Relaxed surfaces of ZrNb3C4 (Pm-3m)

Miller indices refer to the conventional cell with roughly a = 4.5 Å. A slab's termination, or an adsorbate's site, needn't be the most stable one. Unless it was free, the lattice is the bulk crystal's, which may come from another functional.

A (100) slab (12 C, 9 Nb and 3 Zr atoms), relaxed in r2SCAN with the first 8 atoms held:
24
Lattice="4.5342 0 0 0 4.5342 0 0 0 26.3356" pbc="T T F"
Zr 0 0 12.034
C 2.267 0 12.034
C 0 2.267 12.034
Nb 2.267 2.267 12.034
C 0 0 14.301
Nb 2.267 0 14.301
Nb 0 2.267 14.301
C 2.267 2.267 14.301
Zr 0 0 7.509
C 2.267 0 7.51
C 0 2.267 7.51
Nb 2.267 2.267 7.696
C 0 0 9.728
Nb 2.267 0 9.799
Nb 0 2.267 9.799
C 2.267 2.267 9.769
Zr 0 0 16.531
Nb 2.267 2.267 16.544
C 2.267 0 16.6
C 0 2.267 16.6
Nb 2.267 0 18.685
Nb 0 2.267 18.685
C 2.267 2.267 18.846
C 0 0 18.869
